Relaxed surfaces of MnNi3Cr8 (C2/m)

Miller indices refer to the conventional cell with roughly a = 8.1 Å, b = 5.9 Å, c = 12.2 Å, beta = 89.5°. A slab's termination, or an adsorbate's site, needn't be the most stable one. Unless it was free, the lattice is the bulk crystal's, which may come from another functional.

A (001) slab (16 Cr, 2 Mn and 6 Ni atoms, net moment 9.9 μB), relaxed in r2SCAN:
24
Lattice="5.053 0 0 1.5904 4.7962 0 0 0 24.8121" pbc="T T F"
Mn 5.94 4.288 7.112
Ni 2.621 1.892 7.349
Ni 5.147 1.892 7.346
Ni 3.416 4.29 7.346
Cr 0.968 0.699 9.256
Cr 3.481 0.684 9.261
Cr 1.745 3.089 9.261
Cr 4.258 3.074 9.256
Cr 2.613 1.886 11.364
Cr 5.14 1.886 11.353
Cr 3.408 4.285 11.353
Cr 5.936 4.285 11.353
Cr 4.275 3.086 13.448
Cr 0.952 0.688 13.459
Cr 3.48 0.687 13.46
Cr 1.748 3.086 13.46
Cr 2.63 1.899 15.556
Cr 5.143 1.884 15.551
Cr 3.407 4.289 15.551
Cr 5.92 4.274 15.557
Ni 3.472 0.683 17.466
Ni 1.741 3.081 17.466
Ni 4.267 3.081 17.463
Mn 0.948 0.684 17.7
